Relaxed crystal structures

Li2SrSiTe4 (I-42m), relaxed in r2SCAN:
{"group": "I-42m", "cell": {"a": 7.485, "c": 8.649}, "sites": [["Li", "4d", 0, 0.5, 0.25], ["Sr", "2a", 0, 0, 0], ["Si", "2b", 0, 0, 0.5], ["Te", "8i", 0.1955, 0.1955, 0.3349]]}

Na2SrSiS4 (I-42m), relaxed in r2SCAN:
{"group": "I-42m", "cell": {"a": 7.09, "c": 7.463}, "sites": [["Na", "4d", 0, 0.5, 0.25], ["Sr", "2a", 0, 0, 0], ["Si", "2b", 0, 0, 0.5], ["S", "8i", 0.1755, 0.1755, 0.3379]]}

KNa2PS4 (I-42m), relaxed in r2SCAN:
{"group": "I-42m", "cell": {"a": 7.031, "c": 8.075}, "sites": [["Na", "4d", 0, 0.5, 0.25], ["K", "2a", 0, 0, 0], ["P", "2b", 0, 0, 0.5], ["S", "8i", 0.1711, 0.1711, 0.3576]]}

Na2BaSiS4 (I-42m), relaxed in r2SCAN:
{"group": "I-42m", "cell": {"a": 7.062, "c": 7.896}, "sites": [["Na", "4d", 0, 0.5, 0.25], ["Ba", "2a", 0, 0, 0], ["Si", "2b", 0, 0, 0.5], ["S", "8i", 0.1774, 0.1774, 0.3488]]}

Li2CaSiSe4 (I-42m), relaxed in r2SCAN:
{"group": "I-42m", "cell": {"a": 6.824, "c": 7.75}, "sites": [["Li", "4d", 0, 0.5, 0.25], ["Ca", "2a", 0, 0, 0], ["Si", "2b", 0, 0, 0.5], ["Se", "8i", 0.1938, 0.1938, 0.3333]]}

Li2SrSiSe4 (I-42m), relaxed in r2SCAN:
{"group": "I-42m", "cell": {"a": 6.855, "c": 8.077}, "sites": [["Li", "4d", 0, 0.5, 0.25], ["Sr", "2a", 0, 0, 0], ["Si", "2b", 0, 0, 0.5], ["Se", "8i", 0.1929, 0.1929, 0.3394]]}

Li2BaSiTe4 (I-42m), relaxed in r2SCAN:
{"group": "I-42m", "cell": {"a": 7.563, "c": 8.926}, "sites": [["Li", "4d", 0, 0.5, 0.25], ["Ba", "2a", 0, 0, 0], ["Si", "2b", 0, 0, 0.5], ["Te", "8i", 0.1929, 0.1929, 0.3387]]}
